Relaxed structures from a DFT study of a free-standing (-111) film of 5 cation layers cut from monoclinic (P21/c) HfO2; with 1 HCl taken up on each face per 44 Å² cell

They can include metastable forms, forms that only their symmetry keeps from distorting, and reference structures, such as a clean host or a free molecule. Many lattices were held, and may come from another functional. Learned potentials proposed many of the starting structures, and made any amorphous part.

A film (2 Cl, 2 H, 20 Hf and 40 O atoms), relaxed in r2SCAN+rVV10:
64
Lattice="6.6928 0 0 3.2212 6.5086 0 0 0 30.9" pbc="T T F"
Cl 5.578 6.069 7.018
H 8.097 4.847 7.111
O 8.395 4.312 7.856
O 5.493 3.399 8.47
O 0.066 0.039 8.683
O 3.326 2.264 8.787
Hf 3.615 4.398 8.839
Hf 5.319 1.456 9.183
Hf 2.043 0.763 9.265
Hf 7.006 4.369 9.494
O 7.239 6.401 9.488
O 7.322 2.224 9.859
O 5.075 5.275 10.095
O 2.352 4.366 10.39
O 5.129 1.893 11.103
O 2.343 1.071 11.434
O 6.849 4.168 11.646
Hf 7.089 1.984 11.972
O 3.393 6.457 12.068
Hf 5.345 5.571 12.226
Hf 8.812 4.903 12.375
O 4.053 4.019 12.575
Hf 3.833 1.988 12.68
O 7.308 6.315 12.96
O 1.877 2.896 13.181
O 5.783 2.076 13.555
O 5.133 6.035 14.21
O 9.042 5.198 14.576
O 3.609 1.776 14.807
Hf 7.074 6.1 15.105
O 6.867 4.072 15.202
Hf 2.115 3.197 15.364
Hf 5.583 2.515 15.534
O 0.83 1.64 15.696
Hf 3.844 6.12 15.794
O 4.088 3.936 16.092
O 5.348 0.514 16.323
O 5.785 6.185 16.689
O 1.914 3.636 17.344
O 5.82 2.815 17.718
O 3.611 5.905 17.939
Hf 3.864 3.724 18.219
O 3.644 1.692 18.323
Hf 5.577 0.808 18.523
Hf 2.352 0.14 18.673
O 7.525 5.763 18.831
Hf 7.301 3.728 18.927
O 0.848 1.543 19.253
O 5.354 4.64 19.465
O 2.568 3.819 19.796
O 5.345 1.345 20.509
O 2.622 0.436 20.804
O 7.068 3.487 21.04
Hf 0.691 1.342 21.405
O 3.679 5.819 21.411
Hf 5.654 4.949 21.635
Hf 2.379 4.256 21.716
Hf 4.082 1.314 22.06
O 4.371 3.447 22.112
O 7.632 5.673 22.217
O 2.204 2.312 22.429
O 5.995 1.4 23.043
H 6.292 0.864 23.787
Cl 5.339 6.148 23.882

A film (2 Cl, 2 H, 20 Hf and 40 O atoms), relaxed in r2SCAN+rVV10:
64
Lattice="6.6928 0 0 3.2212 6.5086 0 0 0 31.6" pbc="T T F"
Cl 4.138 4.876 7.016
H 8.177 4.387 7.646
O 8.333 4.234 8.581
O 5.548 3.42 9.174
O 0.206 0.196 9.306
Hf 3.646 4.43 9.358
O 3.335 2.359 9.553
O 7.153 6.458 9.739
Hf 5.339 1.501 9.823
Hf 2.037 0.864 10.062
Hf 7.022 4.437 10.185
O 7.329 2.306 10.631
O 5.105 5.343 10.745
O 2.295 4.622 11.017
O 5.114 1.762 11.778
O 2.353 1.069 12.123
O 6.83 4.191 12.356
Hf 7.063 2.001 12.682
O 3.414 6.486 12.844
Hf 5.332 5.565 12.92
Hf 8.811 4.915 13.022
O 4.033 4.006 13.158
Hf 3.835 1.988 13.374
O 7.309 6.323 13.66
O 1.881 2.903 13.857
O 5.753 2.156 14.241
O 5.145 5.96 14.914
O 9.046 5.18 15.276
O 3.604 1.762 15.496
Hf 7.081 6.079 15.796
O 6.876 4.058 15.942
Hf 2.114 3.187 16.058
Hf 5.581 2.499 16.241
O 0.825 1.615 16.339
Hf 3.847 6.1 16.491
O 4.09 3.914 16.797
O 5.35 0.502 17.021
O 5.786 6.194 17.383
O 1.921 3.583 18.047
O 5.826 2.788 18.421
O 3.612 5.879 18.633
Hf 3.867 3.696 18.921
O 3.654 1.667 19.041
Hf 5.581 0.782 19.227
Hf 2.357 0.114 19.371
O 7.529 5.732 19.518
Hf 7.307 3.7 19.629
O 0.853 1.514 19.955
O 5.358 4.616 20.166
O 2.572 3.8 20.497
O 5.353 1.31 21.214
O 2.629 0.409 21.507
O 7.072 3.458 21.74
Hf 0.697 1.314 22.107
O 3.687 5.791 22.121
Hf 5.66 4.921 22.336
Hf 2.384 4.228 22.419
Hf 4.087 1.285 22.764
O 4.378 3.417 22.814
O 7.638 5.643 22.916
O 2.209 2.285 23.132
O 6.001 1.372 23.747
H 6.299 0.838 24.492
Cl 5.356 6.126 24.584

A film (2 Cl, 2 H, 20 Hf and 40 O atoms), relaxed in r2SCAN+rVV10:
64
Lattice="6.6928 0 0 3.2212 6.5086 0 0 0 31.4" pbc="T T F"
Cl 4.992 0.935 7.021
H 8.322 5.177 7.769
O 8.475 4.428 8.378
O 5.53 3.549 8.904
O 0.385 0.026 9.054
O 3.354 2.338 9.349
Hf 5.382 1.496 9.376
Hf 3.644 4.42 9.403
O 7.242 6.424 9.767
Hf 2.12 0.827 9.891
Hf 7.051 4.399 10.01
O 7.31 2.255 10.298
O 5.15 5.299 10.647
O 2.356 4.438 10.932
O 5.118 1.851 11.509
O 2.331 1.085 11.929
O 6.861 4.17 12.162
Hf 7.03 1.982 12.43
O 3.405 6.454 12.594
Hf 5.34 5.561 12.758
Hf 8.804 4.899 12.918
Hf 3.866 1.99 13.128
O 4.062 4.016 13.089
O 7.299 6.32 13.462
O 1.877 2.885 13.662
O 5.779 2.083 14.031
O 5.13 6.034 14.734
O 9.037 5.198 15.087
O 3.618 1.774 15.293
Hf 7.066 6.107 15.615
O 6.863 4.07 15.684
Hf 2.113 3.182 15.846
Hf 5.577 2.516 16.026
O 0.821 1.637 16.189
Hf 3.836 6.118 16.306
O 4.084 3.932 16.589
O 5.343 0.517 16.827
O 5.781 6.184 17.198
O 1.909 3.628 17.833
O 5.815 2.814 18.211
O 3.604 5.902 18.443
Hf 3.857 3.719 18.715
O 3.64 1.69 18.829
Hf 5.571 0.809 19.026
Hf 2.347 0.137 19.18
O 7.522 5.761 19.333
Hf 7.299 3.725 19.42
O 0.842 1.542 19.753
O 5.35 4.636 19.963
O 2.563 3.817 20.291
O 5.34 1.343 21.012
O 2.618 0.435 21.307
O 7.064 3.485 21.537
Hf 0.685 1.341 21.906
O 3.675 5.817 21.908
Hf 5.65 4.945 22.132
Hf 2.373 4.254 22.212
Hf 4.077 1.312 22.562
O 4.367 3.445 22.611
O 7.627 5.67 22.717
O 2.199 2.312 22.928
O 5.99 1.398 23.545
H 6.288 0.862 24.29
Cl 5.335 6.149 24.379
